Relaxed structures: SrCa3Po4

Biaxial strain was applied to SrCa3Po4 in the (110) plane. Positive strain is tensile. The atoms and the rest of the lattice relaxed, so that the only stress is the imposed one.

SrCa3Po4 (Pm-3m), +0.5% biaxial strain in the (110) plane, relaxed in HSE06 (VASP):
{"group": "Cmmm", "cell": {"a": 9.342, "b": 9.415, "c": 6.657}, "sites": [["Ca", "2b", 0, 0.5, 0], ["Ca", "4f", 0.25, 0.25, 0.5], ["Po", "2c", 0, 0.5, 0.5], ["Po", "2d", 0, 0, 0.5], ["Po", "4e", 0.25, 0.25, 0], ["Sr", "2a", 0, 0, 0]]}

SrCa3Po4 (Pm-3m), +0.5% biaxial strain in the (110) plane, relaxed in PBEsol (VASP):
{"group": "Cmmm", "cell": {"a": 9.216, "b": 9.295, "c": 6.573}, "sites": [["Ca", "2b", 0, 0.5, 0], ["Ca", "4f", 0.25, 0.25, 0.5], ["Po", "2c", 0, 0.5, 0.5], ["Po", "2d", 0, 0, 0.5], ["Po", "4e", 0.25, 0.25, 0], ["Sr", "2a", 0, 0, 0]]}

SrCa3Po4 (Pm-3m), +0.5% biaxial strain in the (110) plane, relaxed in r2SCAN (VASP):
{"group": "Cmmm", "cell": {"a": 9.346, "b": 9.424, "c": 6.664}, "sites": [["Ca", "2b", 0, 0.5, 0], ["Ca", "4f", 0.25, 0.25, 0.5], ["Po", "2c", 0, 0.5, 0.5], ["Po", "2d", 0, 0, 0.5], ["Po", "4e", 0.25, 0.25, 0], ["Sr", "2a", 0, 0, 0]]}

SrCa3Po4 (Pm-3m), +1% biaxial strain in the (110) plane, relaxed in HSE06 (VASP):
{"group": "Cmmm", "cell": {"a": 9.3, "b": 9.462, "c": 6.69}, "sites": [["Ca", "2b", 0, 0.5, 0], ["Ca", "4f", 0.25, 0.25, 0.5], ["Po", "2c", 0, 0.5, 0.5], ["Po", "2d", 0, 0, 0.5], ["Po", "4e", 0.25, 0.25, 0], ["Sr", "2a", 0, 0, 0]]}

SrCa3Po4 (Pm-3m), +1% biaxial strain in the (110) plane, relaxed in PBEsol (VASP):
{"group": "Cmmm", "cell": {"a": 9.184, "b": 9.341, "c": 6.605}, "sites": [["Ca", "2b", 0, 0.5, 0], ["Ca", "4f", 0.25, 0.25, 0.5], ["Po", "2c", 0, 0.5, 0.5], ["Po", "2d", 0, 0, 0.5], ["Po", "4e", 0.25, 0.25, 0], ["Sr", "2a", 0, 0, 0]]}

SrCa3Po4 (Pm-3m), +1% biaxial strain in the (110) plane, relaxed in r2SCAN (VASP):
{"group": "Cmmm", "cell": {"a": 9.316, "b": 9.471, "c": 6.697}, "sites": [["Ca", "2b", 0, 0.5, 0], ["Ca", "4f", 0.25, 0.25, 0.5], ["Po", "2c", 0, 0.5, 0.5], ["Po", "2d", 0, 0, 0.5], ["Po", "4e", 0.25, 0.25, 0], ["Sr", "2a", 0, 0, 0]]}

SrCa3Po4 (Pm-3m), +1.5% biaxial strain in the (110) plane, relaxed in HSE06 (VASP):
{"group": "Cmmm", "cell": {"a": 9.27, "b": 9.509, "c": 6.724}, "sites": [["Ca", "2b", 0, 0.5, 0], ["Ca", "4f", 0.25, 0.25, 0.5], ["Po", "2c", 0, 0.5, 0.5], ["Po", "2d", 0, 0, 0.5], ["Po", "4e", 0.25, 0.25, 0], ["Sr", "2a", 0, 0, 0]]}

SrCa3Po4 (Pm-3m), +1.5% biaxial strain in the (110) plane, relaxed in PBEsol (VASP):
{"group": "Cmmm", "cell": {"a": 9.153, "b": 9.388, "c": 6.638}, "sites": [["Ca", "2b", 0, 0.5, 0], ["Ca", "4f", 0.25, 0.25, 0.5], ["Po", "2c", 0, 0.5, 0.5], ["Po", "2d", 0, 0, 0.5], ["Po", "4e", 0.25, 0.25, 0], ["Sr", "2a", 0, 0, 0]]}

SrCa3Po4 (Pm-3m), +1.5% biaxial strain in the (110) plane, relaxed in r2SCAN (VASP):
{"group": "Cmmm", "cell": {"a": 9.287, "b": 9.517, "c": 6.73}, "sites": [["Ca", "2b", 0, 0.5, 0], ["Ca", "4f", 0.25, 0.25, 0.5], ["Po", "2c", 0, 0.5, 0.5], ["Po", "2d", 0, 0, 0.5], ["Po", "4e", 0.25, 0.25, 0], ["Sr", "2a", 0, 0, 0]]}

SrCa3Po4 (Pm-3m), +1.5% biaxial strain in the (110) plane, other dimensions held, relaxed in HSE06 (VASP):
{"group": "Cmmm", "cell": {"a": 9.368, "b": 9.509, "c": 6.724}, "sites": [["Ca", "2b", 0, 0.5, 0], ["Ca", "4f", 0.25, 0.25, 0.5], ["Po", "2c", 0, 0.5, 0.5], ["Po", "2d", 0, 0, 0.5], ["Po", "4e", 0.25, 0.25, 0], ["Sr", "2a", 0, 0, 0]]}

SrCa3Po4 (Pm-3m), +1.5% biaxial strain in the (110) plane, other dimensions held, relaxed in PBEsol (VASP):
{"group": "Cmmm", "cell": {"a": 9.249, "b": 9.388, "c": 6.638}, "sites": [["Ca", "2b", 0, 0.5, 0], ["Ca", "4f", 0.25, 0.25, 0.5], ["Po", "2c", 0, 0.5, 0.5], ["Po", "2d", 0, 0, 0.5], ["Po", "4e", 0.25, 0.25, 0], ["Sr", "2a", 0, 0, 0]]}

SrCa3Po4 (Pm-3m), +1.5% biaxial strain in the (110) plane, other dimensions held, relaxed in r2SCAN (VASP):
{"group": "Cmmm", "cell": {"a": 9.377, "b": 9.517, "c": 6.73}, "sites": [["Ca", "2b", 0, 0.5, 0], ["Ca", "4f", 0.25, 0.25, 0.5], ["Po", "2c", 0, 0.5, 0.5], ["Po", "2d", 0, 0, 0.5], ["Po", "4e", 0.25, 0.25, 0], ["Sr", "2a", 0, 0, 0]]}
